Relaxed surfaces of Hg2GeSiP4 (I-4)

Miller indices refer to the conventional cell with roughly a = 5.7 Å, c = 10.8 Å. A slab's termination, or an adsorbate's site, needn't be the most stable one. Unless it was free, the lattice is the bulk crystal's, which may come from another functional.

A (123) slab (10 Ge, 20 Hg, 40 P and 10 Si atoms), relaxed in r2SCAN+rVV10 with the first 28 atoms held:
80
Lattice="12.6812 0 0 2.5362 13.1342 0 0 0 24.4766" pbc="T T F"
Hg 12.681 1.492 10.688
Hg 13.949 8.059 10.688
P 2.106 0.096 10.98
P 3.374 6.663 10.98
Ge 11.413 5.142 11.205
Ge 12.681 11.71 11.205
P 13.252 3.777 11.647
P 14.52 10.344 11.647
Si 8.877 2.226 11.721
Si 10.145 8.793 11.721
P 10.575 0.757 11.91
P 11.843 7.324 11.91
Hg 7.609 5.877 12.238
Hg 8.877 12.444 12.238
P 9.574 4.275 12.349
P 10.842 10.843 12.349
Hg 5.072 2.961 12.755
Hg 6.341 9.528 12.755
P 7.179 1.565 13.047
P 8.447 8.132 13.047
Ge 2.536 0.045 13.272
Ge 3.804 6.612 13.272
P 5.643 5.246 13.715
P 6.911 11.813 13.715
Si 1.268 3.695 13.789
Si 2.536 10.263 13.789
P 2.966 2.226 13.977
P 4.235 8.793 13.977
P 12.907 8.121 6.846
P 2.302 0.902 7.597
P 3.226 10.749 7.608
P 3.696 7.035 7.651
P 2.276 5.351 7.911
Ge 2.148 8.749 8.022
P 12.874 1.096 8.13
Si 14.504 12.221 8.319
Si 13.126 6.515 8.395
Hg 11.528 9.526 8.367
Hg 10.853 2.759 8.602
Ge 7.434 10.119 8.67
Ge 6.303 3.595 8.753
P 11.21 5.322 8.863
P 12.373 11.913 8.895
Hg 7.314 0.257 9.142
Hg 8.941 6.592 9.091
Si 3.617 0.774 9.511
P 8.386 2.448 9.482
Si 5.003 7.228 9.605
P 9.415 9.021 9.582
P 7.776 12.277 9.742
P 6.707 5.726 9.761
P 4.604 2.702 10.21
Hg 2.633 4.282 10.241
P 5.799 9.253 10.228
Hg 3.919 10.916 10.199
P 1.857 5.836 14.298
P 3.098 12.417 14.283
Hg 11.416 1.276 14.383
Hg 12.508 7.557 14.483
Hg 10.208 4.473 14.917
Hg 11.089 11.178 14.9
Ge 8.969 7.981 15.343
Ge 7.708 1.495 15.359
P 12.48 3.275 15.365
P 13.906 9.622 15.454
P 9.558 0.163 15.623
Si 6.419 5.06 15.88
Si 7.719 11.695 15.879
P 10.781 6.732 16.01
Hg 4.36 2.322 16.141
P 8.146 3.643 16.161
Ge 3.172 8.533 16.196
Hg 3.177 5.465 16.319
P 9.32 10.125 16.271
Hg 4.395 11.974 16.266
P 6.017 0.512 16.665
P 7.365 6.933 16.711
Hg 6.048 8.933 16.982
P 4.96 4.412 17.489
P 6.236 11.309 17.603

A (305) slab (16 Ge, 32 Hg, 64 P and 16 Si atoms), relaxed in r2SCAN+rVV10 with the first 46 atoms held:
128
Lattice="11.3424 0 0 -2.8356 21.4219 0 0 0 25.477" pbc="T T F"
P 1.452 4.24 10.653
P 7.123 4.24 10.653
Hg 2.836 2.136 10.967
Hg 8.507 2.136 10.967
P 1.207 0.194 11.098
P 6.878 0.194 11.098
Hg 0 19.675 11.321
Hg 5.671 19.675 11.321
Ge 0 15.792 11.676
Ge 5.671 15.792 11.676
P -1.452 17.617 11.677
P 4.219 17.617 11.677
P -1.207 13.804 11.858
P 4.464 13.804 11.858
Si 0 11.909 12.03
Si 5.671 11.909 12.03
P 4.288 10.13 12.07
P 9.959 10.13 12.07
Hg 0 8.025 12.384
Hg 5.671 8.025 12.384
P 4.043 6.083 12.515
P 9.714 6.083 12.515
Hg 0 4.142 12.738
Hg 5.671 4.142 12.738
Ge 0 0.259 13.093
Ge 5.671 0.259 13.093
P 4.219 2.085 13.094
P 9.89 2.085 13.094
P 1.629 19.693 13.275
P 7.3 19.693 13.275
Si 2.836 17.798 13.447
Si 8.507 17.798 13.447
P 1.452 16.019 13.487
P 7.123 16.019 13.487
Hg 2.836 13.915 13.801
Hg 8.507 13.915 13.801
P 1.207 11.973 13.932
P 6.878 11.973 13.932
Hg 2.836 10.032 14.156
Hg 8.507 10.032 14.156
Ge 2.836 6.149 14.51
Ge 8.507 6.149 14.51
P 1.383 7.974 14.511
P 7.055 7.974 14.511
P 1.629 4.161 14.692
P 7.3 4.161 14.692
P 3.96 21.199 7.329
P 1.436 0.076 7.45
P 4.363 17.494 7.389
P -1.288 17.598 7.398
P -1.568 14.047 7.524
P 4.121 13.976 7.524
Hg 8.573 1.351 7.798
P 3.799 9.733 8.076
P 9.476 9.814 8.084
Ge 5.308 19.451 8.062
Ge -0.391 19.609 8.059
Si -0.479 15.733 8.261
Si 5.203 15.655 8.274
Hg 5.117 11.818 8.417
Hg -0.56 11.903 8.417
Ge 0.314 4.211 8.497
P 9.749 5.665 8.712
P 4.305 2.006 8.781
P 4.039 5.752 8.751
Hg -0.451 7.915 8.842
Hg 5.355 7.992 8.919
P 10.352 2.214 9.132
Si 0.081 0.238 9.151
Si 5.592 0.223 9.238
P 1.519 19.74 9.27
P 7.191 19.81 9.253
Ge 5.286 3.967 9.371
Hg 2.812 17.614 9.527
Hg 8.489 17.667 9.5
P 1.207 15.684 9.703
P 6.888 15.713 9.711
Hg 2.868 13.646 9.797
Hg 8.535 13.681 9.804
Ge 2.854 9.851 10.175
Ge 8.533 9.892 10.171
P 1.337 11.682 10.207
P 7.007 11.705 10.208
P 1.585 7.889 10.391
P 7.318 7.9 10.443
Si 8.561 6.017 10.54
Si 2.796 5.999 10.607
Si 8.553 2.228 14.946
Si 2.857 2.264 14.931
P 1.414 0.488 14.979
P 7.078 0.483 14.979
P -1.624 17.896 15.336
P 4.033 17.91 15.344
Hg 0.075 19.88 15.314
Hg 5.745 19.884 15.325
Hg -0.024 15.946 15.567
Hg 5.677 16.007 15.59
Ge 5.69 12.032 15.928
P -1.353 13.826 15.898
P 4.304 13.914 15.897
Ge 0.019 11.904 15.959
P 4.477 10.123 16.092
Hg 5.484 3.742 16.269
Hg -0.184 3.783 16.288
P 10.136 6.251 16.346
Si 5.616 8.218 16.331
P -1.078 9.869 16.255
Si 0.291 7.992 16.39
P 3.874 6.657 16.613
Hg 10.842 0.222 16.68
Hg 5.141 0.251 16.694
Ge 2.362 17.852 16.912
Ge 8.055 17.88 16.912
P 3.682 2.329 17.019
P 9.381 2.287 17.011
Si 2.527 14.015 17.127
Si 8.199 14.053 17.094
Hg 8.165 10.148 17.622
Hg 2.468 10.079 17.67
P 1.518 15.876 17.743
P 7.23 15.914 17.747
P 1.248 19.609 17.672
P 6.923 19.616 17.675
Hg 8.325 6.968 17.76
P 2.128 7.594 17.831
P 6.99 12.387 17.84
P 1.336 12.303 17.874
P 6.494 8.355 18.407

A (100) slab (4 Ge, 8 Hg, 16 P and 4 Si atoms), relaxed in r2SCAN+rVV10 with the first 16 atoms held:
32
Lattice="5.6712 0 0 0 10.7058 0 0 0 26.8658" pbc="T T F"
Hg 0 0 11.289
Hg 2.836 2.676 11.289
Ge 0 5.353 11.289
Si 2.836 8.029 11.289
P 1.452 6.722 12.496
P 4.464 3.983 12.741
P 4.043 9.336 12.672
P 1.383 1.369 12.918
Ge 2.836 0 14.125
Si 0 2.676 14.125
Hg 2.836 5.353 14.125
Hg 0 8.029 14.125
P 4.288 1.369 15.332
P 1.207 3.983 15.508
P 1.629 9.336 15.577
P 4.219 6.722 15.753
P 3.604 3.353 7.086
P 1.878 1.851 7.282
Si 5.489 2.76 8.376
Hg 3.19 5.162 8.808
Ge 2.581 0.376 8.946
P 4.456 1.329 9.714
P 1.078 4.03 9.769
P 1.548 9.218 9.762
P 4.389 6.911 10.046
Hg 3.467 3.444 16.797
Hg 5.291 10.237 16.797
Ge 5.496 5.173 16.948
Si 2.752 7.906 16.991
P 1.55 6.321 18.238
P 3.624 9.356 18.513
Hg 5.475 7.863 18.875
